Relaxed structures: R-3m Bi2Te2Se(0001) on Fd-3m Si(100)

7 cells of Bi2Te2Se(0001) on 8 of Si(100), with [10-10] along [011]; the film is strained by +3.0% and +1.9% in the plane and −1.8% along its normal. The learned potential PET-MAD placed the film on the substrate, for up to three pairs of terminations. DFT then relaxed up to 6 Å on each side of the interface, with the rest of the substrate held and the rest of the film rigid, and the same atoms of each slab alone.

The interface (42 Bi, 16 H, 21 Se, 136 Si and 42 Te atoms), relaxed in r2SCAN+rVV10:
257
Lattice="-7.6806 0 0 -3.8403 -15.3612 0 0 0 67.2" pbc="T T F"
H -9.598 -13.702 7.332
H -5.758 -13.702 7.332
H -9.598 -9.861 7.332
H -5.758 -9.861 7.332
H -5.758 -6.021 7.332
H -1.918 -6.021 7.332
H -5.758 -2.181 7.332
H -1.918 -2.181 7.332
H -9.606 -11.671 8.482
H -5.766 -11.671 8.482
H -9.606 -7.83 8.482
H -5.766 -7.83 8.482
H -5.766 -3.99 8.482
H -1.926 -3.99 8.482
H -5.766 -0.15 8.482
H -1.926 -0.15 8.482
Si -9.601 -13.138 8.706
Si -5.761 -13.138 8.706
Si -9.601 -9.298 8.706
Si -5.761 -9.298 8.706
Si -5.761 -5.457 8.706
Si -1.92 -5.457 8.706
Si -5.761 -1.617 8.706
Si -1.92 -1.617 8.706
Si -7.682 -13.466 9.997
Si -3.842 -13.466 9.997
Si -7.682 -9.625 9.997
Si -3.842 -9.625 9.997
Si -7.682 -5.785 9.997
Si -3.842 -5.785 9.997
Si -7.682 -1.945 9.997
Si -3.842 -1.945 9.997
Si -7.68 -11.543 11.353
Si -3.84 -11.543 11.353
Si -7.68 -7.703 11.353
Si -3.84 -7.703 11.353
Si -7.68 -3.863 11.353
Si -3.84 -3.863 11.353
Si -7.68 -0.022 11.353
Si -3.84 -0.022 11.353
Si -9.601 -15.359 12.709
Si -5.761 -15.359 12.709
Si -9.601 -11.519 12.709
Si -5.761 -11.519 12.709
Si -5.761 -7.679 12.709
Si -1.921 -7.679 12.709
Si -5.761 -3.838 12.709
Si -1.921 -3.838 12.709
Si -9.601 -13.441 14.064
Si -5.76 -13.441 14.064
Si -9.601 -9.601 14.064
Si -5.76 -9.601 14.064
Si -5.76 -5.76 14.064
Si -1.92 -5.76 14.064
Si -5.76 -1.92 14.064
Si -1.92 -1.92 14.064
Si -7.681 -13.441 15.422
Si -3.84 -13.441 15.422
Si -7.681 -9.601 15.422
Si -3.84 -9.601 15.422
Si -7.681 -5.76 15.422
Si -3.84 -5.76 15.422
Si -7.681 -1.92 15.422
Si -3.84 -1.92 15.422
Si -7.681 -11.521 16.779
Si -3.84 -11.521 16.779
Si -7.681 -7.681 16.779
Si -3.84 -7.681 16.779
Si -7.681 -3.84 16.779
Si -3.84 -3.84 16.779
Si -3.84 0 16.779
Si 0 0 16.779
Si -9.601 -11.521 18.137
Si -5.76 -11.521 18.137
Si -5.76 -7.681 18.137
Si -1.92 -7.681 18.137
Si -5.76 -3.84 18.137
Si -1.92 -3.84 18.137
Si -5.76 0 18.137
Si -1.92 0 18.137
Si -9.601 -13.441 19.495
Si -5.76 -13.441 19.495
Si -9.601 -9.601 19.495
Si -5.76 -9.601 19.495
Si -5.76 -5.76 19.495
Si -1.92 -5.76 19.495
Si -5.76 -1.92 19.495
Si -1.92 -1.92 19.495
Si -7.681 -13.441 20.853
Si -3.84 -13.441 20.853
Si -7.681 -9.601 20.853
Si -3.84 -9.601 20.853
Si -7.681 -5.76 20.853
Si -3.84 -5.76 20.853
Si -7.681 -1.92 20.853
Si -3.84 -1.92 20.853
Si -7.681 -11.521 22.21
Si -3.84 -11.521 22.21
Si -7.681 -7.681 22.21
Si -3.84 -7.681 22.21
Si -7.681 -3.84 22.21
Si -3.84 -3.84 22.21
Si -3.84 0 22.21
Si 0 0 22.21
Si -9.601 -11.521 23.568
Si -5.76 -11.521 23.568
Si -5.76 -7.681 23.568
Si -1.92 -7.681 23.568
Si -5.76 -3.84 23.568
Si -1.92 -3.84 23.568
Si -5.76 0 23.568
Si -1.92 0 23.568
Si -9.601 -13.441 24.926
Si -5.76 -13.441 24.926
Si -9.601 -9.601 24.926
Si -5.76 -9.601 24.926
Si -5.76 -5.76 24.926
Si -1.92 -5.76 24.926
Si -5.76 -1.92 24.926
Si -1.92 -1.92 24.926
Si -7.698 -13.433 26.236
Si -3.855 -1.936 26.235
Si -3.83 -9.696 26.285
Si -7.686 -9.534 26.279
Si -3.84 -5.843 26.278
Si -7.675 -5.68 26.286
Si -3.83 -13.455 26.36
Si -7.671 -1.907 26.36
Si -7.705 -11.497 27.549
Si -3.859 -3.877 27.544
Si -3.795 -7.806 27.627
Si -7.642 -7.573 27.627
Si -3.869 -0.006 27.554
Si -3.849 -11.546 27.776
Si -7.681 -3.825 27.766
Si -0.015 -0.002 27.783
Si -5.891 -15.355 29.006
Si -5.886 -11.534 28.997
Si -9.553 -7.668 28.999
Si -5.717 -7.746 28.977
Si -2.032 -3.823 28.993
Si -9.516 -11.518 29.08
Si -5.673 -3.868 29.067
Si -5.682 -0.01 29.085
Si -4.961 -5.855 30.148
Si -8.739 -13.442 30.212
Si -8.759 -9.553 30.173
Si -2.575 -5.76 30.202
Si -4.923 -1.95 30.213
Si -6.352 -13.44 30.338
Si -6.366 -9.613 30.28
Si -2.534 -1.912 30.308
Te -5.632 -11.223 32.609
Te -9.53 -9.001 32.627
Te -5.634 -6.699 32.589
Te -1.796 -4.524 32.573
Te -1.818 -0.198 32.624
Te -9.613 -13.354 32.683
Te -5.759 -2.298 32.673
Bi -8.214 -11.124 34.369
Bi -4.496 -9.108 34.446
Bi -8.261 -6.618 34.402
Bi -4.346 -4.617 34.368
Bi -4.41 -0.171 34.403
Bi -4.62 -13.39 34.514
Bi -0.762 -2.28 34.502
Se -2.981 -11.044 36.134
Se -6.894 -8.997 36.078
Se -3.026 -6.656 36.072
Se -6.855 -4.665 36.102
Se -3.105 -2.323 36.14
Se -6.953 -13.34 36.151
Se -6.739 -0.161 36.239
Bi -9.438 -13.329 37.981
Bi -5.598 -11.135 37.981
Bi -9.438 -8.94 37.981
Bi -5.598 -6.746 37.981
Bi -1.757 -4.551 37.981
Bi -5.598 -2.357 37.981
Bi -1.757 -0.162 37.981
Te -4.309 -13.332 39.692
Te -8.149 -11.137 39.692
Te -4.309 -8.943 39.692
Te -8.149 -6.748 39.692
Te -4.309 -4.554 39.692
Te -8.149 -2.359 39.692
Te -4.309 -0.165 39.692
Te -6.887 -13.327 42.782
Te -3.047 -11.133 42.782
Te -6.887 -8.938 42.782
Te -3.047 -6.744 42.782
Te -6.887 -4.549 42.782
Te -3.047 -2.355 42.782
Te -6.887 -0.16 42.782
Bi -9.438 -13.326 44.491
Bi -5.598 -11.132 44.491
Bi -9.438 -8.938 44.491
Bi -5.598 -6.743 44.491
Bi -1.758 -4.549 44.491
Bi -5.598 -2.354 44.491
Bi -1.758 -0.16 44.491
Se -4.316 -13.329 46.298
Se -8.156 -11.135 46.298
Se -4.316 -8.94 46.298
Se -8.156 -6.746 46.298
Se -4.316 -4.551 46.298
Se -8.156 -2.357 46.298
Se -4.316 -0.163 46.298
Bi -6.878 -13.329 48.108
Bi -3.037 -11.135 48.108
Bi -6.878 -8.94 48.108
Bi -3.037 -6.746 48.108
Bi -6.878 -4.551 48.108
Bi -3.037 -2.357 48.108
Bi -6.878 -0.162 48.108
Te -9.429 -13.332 49.819
Te -5.589 -11.137 49.819
Te -9.429 -8.943 49.819
Te -5.589 -6.748 49.819
Te -1.748 -4.554 49.819
Te -5.589 -2.359 49.819
Te -1.748 -0.165 49.819
Te -4.327 -13.327 52.91
Te -8.167 -11.133 52.91
Te -4.327 -8.938 52.91
Te -8.167 -6.744 52.91
Te -4.327 -4.549 52.91
Te -8.167 -2.355 52.91
Te -4.327 -0.16 52.91
Bi -6.878 -13.326 54.619
Bi -3.038 -11.132 54.619
Bi -6.878 -8.938 54.619
Bi -3.038 -6.743 54.619
Bi -6.878 -4.549 54.619
Bi -3.038 -2.354 54.619
Bi -6.878 -0.16 54.619
Se -9.422 -13.326 56.402
Se -5.582 -11.132 56.402
Se -9.422 -8.937 56.402
Se -5.582 -6.743 56.402
Se -1.742 -4.548 56.402
Se -5.582 -2.354 56.402
Se -1.742 -0.159 56.402
Bi -4.299 -13.326 58.212
Bi -8.139 -11.132 58.212
Bi -4.299 -8.937 58.212
Bi -8.139 -6.743 58.212
Bi -4.299 -4.548 58.212
Bi -8.139 -2.354 58.212
Bi -4.299 -0.16 58.212
Te -6.846 -13.328 59.914
Te -3.005 -11.133 59.914
Te -6.846 -8.939 59.914
Te -3.005 -6.744 59.914
Te -6.846 -4.55 59.914
Te -3.005 -2.356 59.914
Te -6.846 -0.161 59.914

The strained slab of R-3m Bi2Te2Se(0001) alone (42 Bi, 21 Se and 42 Te atoms), relaxed in r2SCAN+rVV10:
105
Lattice="-7.6806 0 0 -3.8403 -15.3612 0 0 0 40.32" pbc="T T F"
Te -9.544 -13.365 6.549
Te -5.706 -11.17 6.55
Te -5.704 -6.78 6.549
Te -1.865 -4.586 6.549
Te -1.862 -0.197 6.549
Te -9.544 -8.976 6.551
Te -5.702 -2.394 6.552
Bi -4.416 -13.363 8.249
Bi -4.417 -8.976 8.249
Bi -8.256 -6.78 8.25
Bi -8.257 -11.171 8.251
Bi -4.418 -4.588 8.251
Bi -8.256 -2.392 8.25
Bi -4.415 -0.195 8.25
Se -6.965 -13.365 10.054
Se -3.126 -11.173 10.053
Se -6.966 -8.978 10.053
Se -3.126 -6.785 10.053
Se -6.968 -4.59 10.054
Se -3.127 -2.394 10.053
Se -6.966 -0.2 10.054
Bi -9.52 -13.368 11.838
Bi -5.68 -11.174 11.838
Bi -9.52 -8.979 11.838
Bi -5.68 -6.785 11.838
Bi -1.84 -4.59 11.838
Bi -5.68 -2.396 11.838
Bi -1.84 -0.202 11.838
Te -4.391 -13.371 13.549
Te -8.231 -11.176 13.549
Te -4.391 -8.982 13.549
Te -8.231 -6.787 13.549
Te -4.391 -4.593 13.549
Te -8.231 -2.398 13.549
Te -4.391 -0.204 13.549
Te -6.97 -13.366 16.639
Te -3.129 -11.172 16.639
Te -6.97 -8.977 16.639
Te -3.129 -6.783 16.639
Te -6.97 -4.588 16.639
Te -3.129 -2.394 16.639
Te -6.97 -0.199 16.639
Bi -9.521 -13.366 18.348
Bi -5.681 -11.171 18.348
Bi -9.521 -8.977 18.348
Bi -5.681 -6.782 18.348
Bi -1.84 -4.588 18.348
Bi -5.681 -2.393 18.348
Bi -1.84 -0.199 18.348
Se -4.398 -13.368 20.155
Se -8.238 -11.174 20.155
Se -4.398 -8.979 20.155
Se -8.238 -6.785 20.155
Se -4.398 -4.591 20.155
Se -8.238 -2.396 20.155
Se -4.398 -0.202 20.155
Bi -6.96 -13.368 21.965
Bi -3.12 -11.174 21.965
Bi -6.96 -8.979 21.965
Bi -3.12 -6.785 21.965
Bi -6.96 -4.59 21.965
Bi -3.12 -2.396 21.965
Bi -6.96 -0.202 21.965
Te -9.511 -13.371 23.676
Te -5.671 -11.176 23.676
Te -9.511 -8.982 23.676
Te -5.671 -6.787 23.676
Te -1.831 -4.593 23.676
Te -5.671 -2.398 23.676
Te -1.831 -0.204 23.676
Te -4.409 -13.366 26.767
Te -8.25 -11.172 26.767
Te -4.409 -8.977 26.767
Te -8.25 -6.783 26.767
Te -4.409 -4.588 26.767
Te -8.25 -2.394 26.767
Te -4.409 -0.199 26.767
Bi -6.961 -13.366 28.476
Bi -3.12 -11.171 28.476
Bi -6.961 -8.977 28.476
Bi -3.12 -6.782 28.476
Bi -6.961 -4.588 28.476
Bi -3.12 -2.393 28.476
Bi -6.961 -0.199 28.476
Se -9.505 -13.365 30.259
Se -5.664 -11.171 30.259
Se -9.505 -8.976 30.259
Se -5.664 -6.782 30.259
Se -1.824 -4.588 30.259
Se -5.664 -2.393 30.259
Se -1.824 -0.199 30.259
Bi -4.381 -13.365 32.069
Bi -8.222 -11.171 32.069
Bi -4.381 -8.976 32.069
Bi -8.222 -6.782 32.069
Bi -4.381 -4.588 32.069
Bi -8.222 -2.393 32.069
Bi -4.381 -0.199 32.069
Te -6.928 -13.367 33.771
Te -3.087 -11.172 33.771
Te -6.928 -8.978 33.771
Te -3.087 -6.784 33.771
Te -6.928 -4.589 33.771
Te -3.088 -2.395 33.771
Te -6.928 -0.2 33.771
